Relaxed structures from a DFT study of Y in place of Zr paired with a vacancy of O at the 180° domain wall on (010) in polar orthorhombic (Pca21) ZrO2

They can include metastable forms and reference structures, such as a clean host or a free molecule. Learned potentials proposed many of the starting structures, and made any amorphous part.

The defect with the wall at one place (O111YZr55, charge +1), relaxed in r2SCAN+rVV10:
167
Lattice="5.0826 5.2714 0 -5.0826 5.2714 0 0.0007 0.0002 35.3542" pbc="T T T"
O -1.287 1.364 0.237
O -3.83 6.519 0.239
O 1.252 6.519 0.238
O -1.288 6.635 0.237
Zr 0.014 2.804 1.176
Zr -2.528 5.084 1.178
Zr 2.555 5.084 1.178
Zr 0.014 8.075 1.176
O -3.169 3.296 2.137
O 1.914 3.297 2.137
O -0.626 4.596 2.137
O -0.626 9.867 2.137
O -0.615 1.959 2.916
O -3.155 5.937 2.917
O 1.928 5.938 2.917
O -0.616 7.231 2.916
Zr 0.04 0.168 3.874
Zr 0.04 5.439 3.874
Zr -2.501 7.733 3.876
Zr 2.582 7.733 3.876
O -1.229 3.879 4.837
O -3.77 4.027 4.837
O 1.313 4.027 4.837
O -1.229 9.15 4.838
O 1.316 1.393 5.258
O -1.225 6.514 5.258
O 3.858 6.514 5.258
O 1.316 6.664 5.258
Zr 0.045 2.809 6.205
Zr -2.497 5.103 6.207
Zr 2.585 5.103 6.208
Zr 0.044 8.081 6.206
O -3.148 3.312 7.179
O 1.934 3.313 7.18
O -0.605 4.604 7.178
O -0.605 9.875 7.178
O -0.607 1.975 7.959
O -3.147 5.945 7.959
O 1.936 5.945 7.959
O -0.608 7.247 7.959
Zr 0.038 0.186 8.903
Zr 0.038 5.457 8.903
Zr -2.504 7.739 8.906
Zr 2.58 7.74 8.905
O 1.283 3.91 9.862
O -1.258 4.021 9.858
O 3.823 4.02 9.858
O 1.284 9.181 9.86
O 1.309 1.391 10.305
O -1.23 6.541 10.307
O 3.852 6.54 10.306
O 1.31 6.662 10.304
Zr 0.006 2.824 11.221
Zr -2.533 5.11 11.223
Zr 2.549 5.111 11.22
Zr 0.01 8.096 11.218
O -1.885 3.326 12.208
O 3.208 3.333 12.214
O -4.424 4.613 12.211
O 0.662 4.61 12.214
O 0.634 1.983 12.983
O -1.904 5.96 12.983
O 3.177 5.959 12.985
O 0.636 7.258 12.98
Zr -0.031 0.186 13.915
Zr -0.02 5.464 13.918
Zr -2.562 7.757 13.915
Zr 2.517 7.756 13.921
O 1.265 3.89 14.922
O -1.282 4.056 14.909
O 3.788 4.06 14.941
O 1.255 9.165 14.92
O -1.306 1.428 15.332
O -3.846 6.522 15.312
O 1.241 6.516 15.316
O -1.307 6.711 15.327
Zr -0.002 2.815 16.246
Zr -2.563 5.143 16.247
Zr 2.525 5.136 16.273
Zr -0.014 8.102 16.274
O -1.815 3.386 17.272
O -4.388 4.604 17.293
O 0.694 4.575 17.283
O 3.275 3.399 17.382
O 0.656 1.946 18.005
O -1.885 6.001 17.989
O 3.203 5.97 18.031
O 0.694 7.222 17.961
Zr -0.08 5.45 18.915
Zr 2.544 7.81 18.913
Zr -0.051 0.185 18.982
Zr -2.611 7.768 19.001
O 1.246 9.152 19.892
O 1.223 3.903 19.977
O -1.319 4.126 20.01
O -1.328 1.512 20.338
O 3.758 4.074 20.311
O 1.214 6.555 20.276
O -3.87 6.496 20.354
O -1.32 6.768 20.37
Zr 2.414 5.307 21.292
Zr 0.12 8.056 21.259
Zr -0.023 2.828 21.378
Zr -2.58 5.152 21.38
O 0.748 9.745 22.28
O -1.792 3.407 22.422
O 0.799 4.545 22.394
O 0.81 1.958 22.999
O 3.163 5.934 23.002
O -1.797 6.185 23.002
O 0.703 7.181 22.997
Y -0.046 0.108 24.086
Zr -0.053 5.406 24.088
Zr 2.492 7.725 24.1
Zr -2.683 7.63 24.317
O 3.665 3.895 25.007
O 1.137 3.834 25.095
O -1.362 4.035 25.059
O 1.231 9.024 25.144
O 1.194 6.436 25.403
O -1.318 6.564 25.513
O 3.706 6.67 25.482
O -3.838 6.538 25.57
Zr -0.105 2.783 26.504
Zr -2.604 5.036 26.511
Zr 2.465 5.073 26.462
Zr -0.07 8.018 26.475
O 3.147 3.288 27.419
O 0.618 4.567 27.447
O 0.582 9.832 27.425
O -1.921 3.306 27.473
O 0.606 1.929 28.195
O -1.925 5.937 28.19
O 3.162 5.935 28.16
O 0.644 7.177 28.156
Zr -0.06 0.14 29.174
Zr -0.06 5.409 29.186
Zr -2.605 7.719 29.177
Zr 2.484 7.701 29.2
O 1.204 3.848 30.132
O -1.337 4.011 30.133
O 3.741 4.012 30.121
O 1.203 9.115 30.12
O -3.869 6.487 30.538
O 1.212 6.486 30.536
O 3.754 6.637 30.54
O -1.327 6.65 30.536
Zr -0.058 2.783 31.52
Zr -2.601 5.083 31.52
Zr 2.483 5.075 31.524
Zr -0.061 8.058 31.519
O -1.942 3.285 32.467
O 3.144 3.288 32.468
O 0.6 4.579 32.469
O 0.598 9.854 32.464
O 0.622 1.947 33.244
O -1.922 5.926 33.242
O 3.161 5.925 33.245
O 0.621 7.217 33.241
Zr -0.023 0.162 34.217
Zr -0.023 5.433 34.217
Zr -2.565 7.715 34.22
Zr 2.518 7.716 34.218
O -1.262 3.882 35.145
O -3.802 4 35.143
O 1.281 4 35.144
O -1.262 9.152 35.145

The defect with the wall at one place (O111YZr55, charge +1), relaxed in r2SCAN+rVV10:
167
Lattice="5.0826 5.2714 0 -5.0826 5.2714 0 0.0007 0.0002 35.3542" pbc="T T T"
O -1.224 1.391 0.21
O -3.766 6.542 0.215
O 1.317 6.541 0.214
O -1.223 6.663 0.213
Zr 0.078 2.826 1.125
Zr -2.462 5.112 1.131
Zr 2.622 5.113 1.128
Zr 0.082 8.097 1.129
O -3.113 3.331 2.12
O 1.96 3.339 2.127
O -0.573 4.612 2.125
O -0.575 9.881 2.123
O -0.546 1.984 2.882
O -3.083 5.964 2.889
O 1.996 5.965 2.891
O -0.541 7.256 2.89
Zr 0.12 0.192 3.824
Zr 0.131 5.459 3.822
Zr -2.42 7.766 3.823
Zr 2.666 7.76 3.826
O -1.151 3.887 4.838
O -3.7 4.062 4.831
O -1.166 9.161 4.837
O 1.395 4.078 4.862
O -1.14 1.238 5.212
O -1.131 6.517 5.221
O -3.677 6.727 5.221
O 1.411 6.718 5.243
Zr 0.111 2.828 6.183
Zr -2.417 5.147 6.157
Zr 2.653 5.157 6.192
Zr 0.1 8.089 6.163
O -3.224 3.426 7.241
O -0.654 9.817 7.218
O 1.854 3.44 7.317
O -0.64 4.575 7.255
O -0.635 1.928 7.833
O -3.105 6.039 7.838
O 1.958 5.994 7.948
O -0.563 7.195 7.906
Zr -2.407 2.563 8.839
Zr -4.869 5.447 8.806
Zr 0.182 5.424 8.914
Zr -2.323 7.815 8.865
O -1.112 3.841 9.906
O -1.068 9.171 9.93
O -3.623 4.205 10.002
O 1.416 1.567 10.108
O -1.078 1.22 10.151
O 1.409 4.168 10.3
O -1.112 6.469 10.264
O 1.424 6.888 10.257
Zr 0.04 2.676 11.222
Zr -2.394 5.228 11.329
Zr 2.74 5.387 11.315
Zr 0.057 8.079 11.32
O -0.74 4.341 12.372
O -3.545 3.711 12.525
O 3.713 4.083 12.525
O -1.069 1.673 12.642
O -3.449 6.628 12.604
O 1.649 6.074 12.869
O -0.792 6.934 12.864
Y -4.951 5.32 13.898
Zr 0.066 5.357 14.019
Zr 2.587 7.711 14.043
Zr -2.299 7.723 14.08
O 1.465 4 14.82
O -1.114 3.769 14.97
O -3.618 3.979 15.091
O -1.097 9.018 15.132
O -1.164 6.444 15.335
O 3.877 6.497 15.319
O -3.65 6.634 15.321
O 1.355 6.614 15.352
Zr 0.134 2.71 16.352
Zr -2.413 5.063 16.411
Zr 2.687 5.069 16.368
Zr 0.175 8.034 16.449
O 1.956 3.298 17.312
O -0.544 4.541 17.312
O -3.113 3.312 17.422
O -0.583 9.829 17.394
O 1.945 5.948 18.044
O -0.591 1.903 18.051
O -3.144 5.953 18.064
O -0.617 7.155 18.07
Zr 0.115 0.134 19.099
Zr 0.112 5.392 19.067
Zr -2.439 7.721 19.072
Zr 2.664 7.699 19.109
O -1.141 3.836 20.029
O 1.399 4.012 20.026
O -1.149 9.101 20.042
O -3.686 4.016 20.05
O -1.151 1.205 20.446
O -1.158 6.476 20.43
O 1.382 6.632 20.436
O -3.693 6.654 20.439
Zr 0.122 2.782 21.43
Zr -2.419 5.082 21.428
Zr 2.658 5.069 21.431
Zr 0.117 8.046 21.424
O -3.079 3.279 22.375
O 1.995 3.285 22.377
O -0.538 4.578 22.373
O -0.543 9.844 22.378
O -0.56 1.941 23.148
O -3.103 5.924 23.147
O 1.982 5.922 23.149
O -0.565 7.21 23.146
Zr 0.086 0.156 24.123
Zr 0.088 5.429 24.124
Zr -2.454 7.711 24.128
Zr 2.629 7.713 24.124
O 1.327 3.878 25.054
O -1.215 3.997 25.05
O 1.327 9.15 25.053
O -1.216 9.267 25.052
O -1.187 1.244 25.5
O -1.188 6.516 25.5
O -3.729 6.631 25.498
O 1.352 6.632 25.498
Zr 0.053 2.799 26.438
Zr -2.488 5.081 26.441
Zr 2.595 5.082 26.441
Zr 0.054 8.072 26.438
O -1.844 3.294 27.399
O -4.387 4.593 27.399
O 0.695 4.593 27.399
O -1.844 8.566 27.4
O 0.688 1.958 28.178
O -1.856 5.935 28.179
O 3.227 5.935 28.179
O 0.688 7.229 28.178
Zr 0.034 0.167 29.136
Zr 0.034 5.438 29.136
Zr -2.508 7.731 29.138
Zr 2.575 7.731 29.138
O 1.305 3.877 30.1
O -1.237 4.026 30.099
O 3.846 4.026 30.1
O 1.305 9.149 30.1
O -1.239 1.392 30.52
O -3.782 6.513 30.52
O 1.301 6.513 30.521
O -1.24 6.663 30.52
Zr 0.033 2.808 31.468
Zr -2.507 5.102 31.47
Zr 2.575 5.102 31.47
Zr 0.033 8.08 31.468
O -1.853 3.313 32.442
O -4.396 4.603 32.441
O 0.686 4.603 32.441
O -1.853 8.584 32.443
O 0.691 1.976 33.221
O -1.853 5.945 33.221
O 3.23 5.945 33.221
O 0.69 7.247 33.221
Zr 0.048 0.187 34.165
Zr 0.047 5.458 34.166
Zr -2.494 7.739 34.169
Zr 2.588 7.74 34.168
O -1.197 3.911 35.123
O -3.737 4.022 35.12
O 1.347 4.022 35.121
O -1.197 9.182 35.124

The defect with the wall at one place (O111YZr55, charge +1), relaxed in r2SCAN+rVV10:
167
Lattice="5.0826 5.2714 0 -5.0826 5.2714 0 0.0007 0.0002 35.3542" pbc="T T T"
O -1.285 1.378 0.226
O -3.828 6.529 0.228
O 1.255 6.529 0.228
O -1.286 6.649 0.226
Zr 0.017 2.815 1.152
Zr -2.524 5.097 1.154
Zr 2.558 5.097 1.154
Zr 0.017 8.086 1.152
O -3.167 3.311 2.127
O 1.916 3.31 2.127
O -0.624 4.606 2.126
O -0.623 9.877 2.127
O -0.607 1.973 2.906
O -3.147 5.948 2.906
O 1.936 5.947 2.906
O -0.608 7.245 2.905
Zr 0.049 0.181 3.85
Zr 0.048 5.452 3.849
Zr -2.493 7.744 3.852
Zr 2.591 7.744 3.851
O -1.225 3.89 4.827
O -3.765 4.039 4.828
O 1.317 4.038 4.825
O -1.224 9.163 4.828
O 1.327 1.406 5.248
O -1.213 6.526 5.248
O 3.869 6.524 5.249
O 1.327 6.678 5.246
Zr 0.051 2.82 6.184
Zr -2.489 5.116 6.186
Zr 2.591 5.116 6.182
Zr 0.053 8.091 6.18
O -3.143 3.327 7.171
O 1.939 3.326 7.167
O -0.595 4.615 7.168
O -0.606 9.879 7.176
O -3.137 5.954 7.948
O 1.949 5.955 7.946
O -0.595 7.26 7.948
O -0.594 1.986 7.952
Zr 0.045 0.194 8.882
Zr 0.053 5.472 8.883
Zr -2.487 7.752 8.876
Zr 2.59 7.75 8.883
O -1.243 4.033 9.839
O 1.304 3.922 9.852
O 3.828 4.029 9.869
O 1.295 9.196 9.851
O -1.217 1.277 10.305
O 1.325 1.406 10.285
O -1.218 6.558 10.298
O 1.327 6.674 10.29
Zr 0.028 2.831 11.187
Zr -2.531 5.136 11.187
Zr 2.561 5.123 11.213
Zr 0.021 8.113 11.212
O -1.837 3.357 12.182
O -4.407 4.631 12.208
O 0.676 4.604 12.197
O 3.252 3.374 12.29
O 0.666 7.248 12.935
O 0.634 1.97 12.97
O 3.181 5.947 13
O -1.907 5.98 12.959
Zr -0.039 0.196 13.924
Zr -0.069 5.46 13.861
Zr -2.598 7.764 13.944
Zr 2.555 7.806 13.856
O 1.26 9.165 14.824
O 1.235 3.914 14.908
O -1.306 4.116 14.941
O 3.768 4.064 15.238
O 1.233 6.563 15.224
O -1.312 1.505 15.284
O -3.854 6.508 15.3
O -1.303 6.762 15.318
Zr 2.428 5.302 16.227
Zr 0.133 8.061 16.195
Zr -0.013 2.833 16.315
Zr -2.569 5.15 16.315
O 0.748 9.756 17.211
O 0.799 4.553 17.324
O -1.795 3.401 17.352
O 0.807 1.968 17.943
O 3.158 5.928 17.944
O -1.803 6.176 17.948
O 0.694 7.193 17.943
Y -0.043 0.109 19.024
Zr -0.051 5.408 19.026
Zr 2.494 7.725 19.038
Zr -2.679 7.63 19.257
O 3.669 3.895 19.948
O 1.141 3.837 20.034
O -1.359 4.034 19.994
O 1.234 9.027 20.082
O 1.198 6.438 20.341
O 3.709 6.67 20.42
O -3.835 6.538 20.51
O -1.314 6.564 20.453
Zr -0.103 2.784 21.443
Zr -2.602 5.037 21.449
Zr 2.467 5.074 21.401
Zr -0.068 8.019 21.413
O -1.916 3.308 22.413
O 3.151 3.291 22.36
O 0.621 4.566 22.388
O 0.587 9.831 22.367
O 0.607 1.928 23.131
O -1.924 5.939 23.127
O 3.163 5.937 23.097
O 0.645 7.176 23.093
Zr -0.064 0.139 24.112
Zr -0.064 5.408 24.124
Zr -2.608 7.722 24.114
Zr 2.48 7.703 24.137
O 1.199 3.843 25.078
O -1.341 4.017 25.079
O 3.737 4.018 25.067
O 1.198 9.11 25.067
O -3.872 6.48 25.472
O 1.208 6.479 25.471
O 3.751 6.645 25.475
O -1.33 6.658 25.471
Zr -0.059 2.779 26.464
Zr -2.601 5.088 26.463
Zr 2.483 5.08 26.467
Zr -0.062 8.054 26.462
O -1.915 3.304 27.432
O 3.171 3.306 27.433
O 0.628 4.562 27.435
O 0.626 9.836 27.43
O 0.64 1.926 28.164
O -1.903 5.947 28.161
O 3.179 5.946 28.164
O 0.64 7.197 28.16
Zr -0.045 0.151 29.158
Zr -0.045 5.423 29.158
Zr -2.588 7.725 29.161
Zr 2.495 7.726 29.159
O 1.22 3.858 30.118
O -1.322 4.024 30.117
O 3.76 4.024 30.117
O 1.22 9.129 30.116
O -1.318 1.386 30.525
O -3.86 6.497 30.526
O 1.222 6.497 30.525
O -1.318 6.657 30.525
Zr -0.047 2.796 31.495
Zr -2.588 5.092 31.498
Zr 2.495 5.092 31.497
Zr -0.047 8.068 31.495
O -1.928 3.3 32.457
O 3.155 3.301 32.457
O 0.611 4.592 32.456
O 0.611 9.863 32.456
O 0.626 1.96 33.232
O -1.917 5.936 33.232
O 3.166 5.936 33.232
O 0.626 7.232 33.231
Zr -0.019 0.174 34.192
Zr -0.018 5.446 34.192
Zr -2.56 7.727 34.195
Zr 2.523 7.727 34.195
O -1.26 3.895 35.134
O -3.8 4.01 35.133
O 1.283 4.01 35.133
O -1.259 9.167 35.134

The defect with the wall at one place (O111YZr55, charge +1), relaxed in r2SCAN+rVV10:
167
Lattice="5.0826 5.2714 0 -5.0826 5.2714 0 0.0007 0.0002 35.3542" pbc="T T T"
O -1.292 1.38 0.226
O -3.834 6.532 0.228
O 1.249 6.532 0.228
O -1.292 6.651 0.226
Zr 0.01 2.817 1.152
Zr -2.531 5.1 1.154
Zr 2.551 5.1 1.154
Zr 0.01 8.088 1.152
O -3.178 3.316 2.13
O 1.905 3.315 2.129
O -0.634 4.607 2.128
O -0.634 9.878 2.129
O -0.617 1.975 2.904
O -3.156 5.951 2.905
O 1.926 5.951 2.905
O -0.617 7.247 2.904
Zr 0.041 0.183 3.849
Zr 0.04 5.454 3.848
Zr -2.5 7.749 3.851
Zr 2.583 7.749 3.85
O -1.234 3.889 4.833
O -3.774 4.048 4.836
O 1.308 4.046 4.833
O -1.233 9.161 4.835
O 1.318 1.417 5.243
O -1.222 6.522 5.244
O 3.861 6.52 5.245
O 1.318 6.689 5.243
Zr 0.037 2.819 6.187
Zr -2.502 5.124 6.189
Zr 2.577 5.123 6.186
Zr 0.04 8.091 6.184
O -3.189 3.352 7.201
O 1.892 3.351 7.198
O -0.642 4.601 7.19
O 4.428 4.592 7.203
O -0.633 1.974 7.93
O -3.17 5.985 7.926
O 1.914 5.981 7.927
O -0.629 7.245 7.929
Zr 0.051 0.192 8.879
Zr 0.057 5.462 8.88
Zr -2.478 7.77 8.88
Zr 2.592 7.764 8.888
O -1.22 3.902 9.873
O -3.77 4.071 9.879
O 1.328 4.065 9.884
O -1.212 9.165 9.913
O -1.196 1.249 10.298
O 1.345 1.434 10.278
O -1.196 6.53 10.289
O 1.336 6.7 10.286
Zr 0.069 2.83 11.208
Zr -2.49 5.144 11.21
Zr 2.597 5.125 11.242
Zr 0.057 8.092 11.234
O -3.141 3.346 12.179
O 1.918 3.346 12.243
O -0.64 4.608 12.228
O -0.658 9.846 12.337
O -0.569 1.988 12.967
O -3.157 5.984 12.989
O 1.934 5.985 12.974
O -0.616 7.269 13.003
Zr -2.42 2.525 13.852
Zr 0.029 5.457 13.909
Zr 0.092 0.211 13.964
Zr -2.482 7.767 13.957
O -3.77 3.928 14.81
O -1.249 4.037 14.919
O 1.285 3.953 14.896
O -1.189 1.293 15.304
O 1.364 1.426 15.349
O 3.77 3.939 15.274
O 1.376 6.718 15.259
O -1.168 6.545 15.357
Zr 2.464 5.285 16.218
Zr 0.179 8.07 16.216
Zr 0.033 2.833 16.31
Zr -2.502 5.118 16.307
O -4.341 4.539 17.168
O -1.838 3.336 17.305
O 0.735 4.597 17.277
O 0.769 2.012 17.994
O 3.102 5.872 17.984
O -1.845 6.14 17.982
O 0.643 7.235 18
Y -0.032 0.108 19.018
Zr -0.038 5.417 19.038
Zr 2.502 7.717 19.051
Zr -2.668 7.625 19.269
O 1.161 3.853 20.03
O 3.691 3.887 19.961
O -1.343 4.023 19.979
O 1.251 9.038 20.079
O 1.213 6.449 20.361
O 3.726 6.663 20.424
O -3.823 6.541 20.522
O -1.299 6.555 20.466
Zr -0.088 2.786 21.442
Zr -2.588 5.034 21.449
Zr 2.485 5.073 21.403
Zr -0.053 8.024 21.416
O -1.908 3.303 22.406
O 3.159 3.289 22.365
O 0.626 4.568 22.385
O 0.599 9.832 22.369
O 0.61 1.931 23.135
O -1.923 5.934 23.134
O 3.168 5.936 23.103
O 0.646 7.179 23.102
Zr -0.056 0.14 24.115
Zr -0.056 5.409 24.124
Zr -2.601 7.72 24.117
Zr 2.487 7.704 24.139
O 1.206 3.845 25.078
O -1.334 4.016 25.079
O 3.745 4.018 25.069
O 1.206 9.111 25.069
O -3.866 6.481 25.475
O 1.216 6.481 25.473
O 3.757 6.645 25.477
O -1.323 6.657 25.474
Zr -0.053 2.781 26.464
Zr -2.595 5.087 26.464
Zr 2.489 5.081 26.468
Zr -0.056 8.055 26.463
O -1.911 3.304 27.433
O 3.174 3.306 27.434
O 0.631 4.564 27.435
O 0.63 9.838 27.431
O 0.642 1.928 28.165
O -1.901 5.948 28.163
O 3.181 5.947 28.165
O 0.641 7.199 28.162
Zr -0.044 0.153 29.158
Zr -0.044 5.425 29.158
Zr -2.586 7.727 29.162
Zr 2.497 7.727 29.16
O 1.221 3.86 30.118
O -1.321 4.025 30.117
O 3.761 4.025 30.117
O 1.221 9.131 30.117
O -1.318 1.387 30.526
O -3.86 6.499 30.527
O 1.222 6.499 30.526
O -1.318 6.659 30.526
Zr -0.048 2.798 31.495
Zr -2.588 5.093 31.497
Zr 2.494 5.094 31.497
Zr -0.047 8.069 31.495
O -1.931 3.302 32.457
O 3.152 3.302 32.457
O 0.609 4.594 32.456
O 0.609 9.865 32.456
O 0.622 1.962 33.232
O -1.921 5.938 33.233
O 3.161 5.938 33.233
O 0.622 7.234 33.232
Zr -0.023 0.176 34.192
Zr -0.023 5.447 34.192
Zr -2.565 7.73 34.194
Zr 2.518 7.73 34.194
O -1.265 3.898 35.135
O -3.806 4.013 35.133
O 1.277 4.013 35.133
O -1.265 9.169 35.135

The defect with the wall at one place (O111YZr55, charge +1), relaxed in r2SCAN+rVV10:
167
Lattice="5.0826 5.2714 0 -5.0826 5.2714 0 0.0007 0.0002 35.3542" pbc="T T T"
O -1.216 1.375 0.222
O -3.759 6.527 0.225
O 1.324 6.527 0.225
O -1.215 6.646 0.222
Zr 0.084 2.813 1.148
Zr 0.084 8.084 1.147
Zr -2.457 5.097 1.151
Zr 2.625 5.097 1.152
O -3.107 3.314 2.125
O 1.976 3.314 2.126
O -0.562 4.605 2.125
O -0.563 9.876 2.125
O -0.549 1.976 2.9
O -3.087 5.95 2.901
O 1.995 5.951 2.901
O -0.549 7.248 2.9
Zr 0.108 0.183 3.843
Zr 0.107 5.455 3.844
Zr -2.433 7.749 3.848
Zr 2.649 7.749 3.847
O -1.17 3.892 4.831
O -3.71 4.05 4.83
O 1.374 4.051 4.831
O -1.17 9.162 4.833
O -1.158 1.249 5.237
O -1.157 6.521 5.24
O -3.7 6.694 5.239
O 1.383 6.692 5.238
Zr 0.098 2.822 6.179
Zr -2.443 5.129 6.185
Zr 2.641 5.13 6.182
Zr 0.101 8.093 6.182
O -3.137 3.359 7.196
O 1.935 3.368 7.203
O -0.597 4.597 7.201
O -0.6 9.867 7.199
O -0.58 1.975 7.912
O -3.117 5.989 7.918
O 1.963 5.991 7.921
O -0.576 7.246 7.92
Zr 0.111 0.196 8.874
Zr 0.122 5.465 8.872
Zr -2.428 7.779 8.874
Zr 2.658 7.774 8.878
O -1.159 3.893 9.897
O -3.708 4.078 9.888
O 1.387 4.095 9.918
O -1.175 9.165 9.892
O -1.146 1.246 10.26
O 1.4 1.47 10.272
O -1.137 6.524 10.271
O 1.405 6.732 10.292
Zr 0.104 2.84 11.235
Zr -2.425 5.159 11.212
Zr 2.646 5.17 11.244
Zr 0.092 8.1 11.217
O -3.227 3.433 12.287
O -0.642 4.594 12.307
O -0.652 9.84 12.257
O 1.855 3.447 12.363
O -0.649 1.948 12.886
O -3.115 6.048 12.899
O 1.941 6.005 13.003
O -0.579 7.217 12.968
Zr 0.188 0.195 13.855
Zr -2.431 2.57 13.892
Zr -2.354 7.826 13.926
Zr 0.157 5.45 13.968
O -1.14 3.866 14.952
O -3.653 4.198 15.04
O -1.094 9.205 14.958
O -1.102 1.247 15.201
O 1.392 1.565 15.175
O 1.396 4.168 15.329
O -1.13 6.504 15.336
O 1.408 6.889 15.324
Zr 0.018 2.704 16.273
Zr 2.722 5.392 16.346
Zr -2.415 5.218 16.366
Zr 0.035 8.115 16.358
O -0.734 4.382 17.393
O 3.722 4.095 17.535
O -3.541 3.739 17.565
O -1.056 1.694 17.7
O -3.413 6.636 17.671
O 1.68 6.03 17.96
O -0.734 6.995 17.97
Y -4.976 5.328 18.942
Zr 0.024 5.377 19.085
Zr -2.332 7.731 19.134
Zr 2.533 7.673 19.102
O 1.309 3.826 19.833
O -1.258 3.964 20.008
O 1.337 9.044 20.144
O -1.215 9.224 20.148
O -1.242 1.303 20.368
O -1.206 6.514 20.427
O 1.311 6.545 20.426
O -3.685 6.574 20.386
Zr 0.058 2.726 21.367
Zr -2.509 5.032 21.442
Zr 2.6 5.072 21.425
Zr 0.049 8.035 21.476
O 0.718 4.536 22.297
O -1.787 3.265 22.394
O -4.347 4.535 22.426
O -1.835 8.546 22.416
O 0.728 1.894 23.094
O -1.796 5.916 23.119
O 3.278 5.917 23.105
O 0.747 7.153 23.142
Zr 0.044 0.129 24.138
Zr 0.051 5.376 24.101
Zr -2.5 7.691 24.128
Zr 2.595 7.705 24.126
O 1.301 3.825 25.058
O -1.234 4.002 25.079
O 3.847 4.002 25.08
O 1.31 9.093 25.083
O -1.226 1.368 25.473
O -3.769 6.465 25.479
O 1.316 6.452 25.475
O -1.217 6.623 25.47
Zr 0.044 2.77 26.465
Zr -2.494 5.066 26.468
Zr 2.584 5.068 26.466
Zr 0.044 8.029 26.459
O -1.81 3.289 27.436
O -4.356 4.547 27.435
O 0.728 4.546 27.433
O -1.818 8.553 27.43
O 0.734 1.911 28.164
O -1.807 5.932 28.166
O 3.275 5.932 28.162
O 0.736 7.181 28.163
Zr 0.048 0.137 29.155
Zr 0.047 5.41 29.158
Zr -2.495 7.713 29.159
Zr 2.587 7.713 29.161
O 1.31 3.847 30.116
O -1.233 4.012 30.116
O 3.849 4.012 30.114
O 1.31 9.117 30.117
O -1.23 1.374 30.525
O -3.772 6.487 30.526
O 1.311 6.487 30.526
O -1.228 6.645 30.526
Zr 0.039 2.787 31.492
Zr -2.502 5.082 31.496
Zr 2.581 5.082 31.495
Zr 0.038 8.059 31.492
O -1.847 3.292 32.455
O -4.391 4.585 32.454
O 0.692 4.585 32.453
O -1.847 8.563 32.455
O 0.703 1.954 33.23
O -1.842 5.93 33.231
O 3.241 5.93 33.231
O 0.703 7.225 33.23
Zr 0.055 0.169 34.188
Zr 0.055 5.44 34.187
Zr -2.487 7.723 34.192
Zr 2.596 7.723 34.192
O -1.19 3.893 35.133
O -3.729 4.007 35.129
O 1.354 4.007 35.129
O -1.19 9.164 35.133
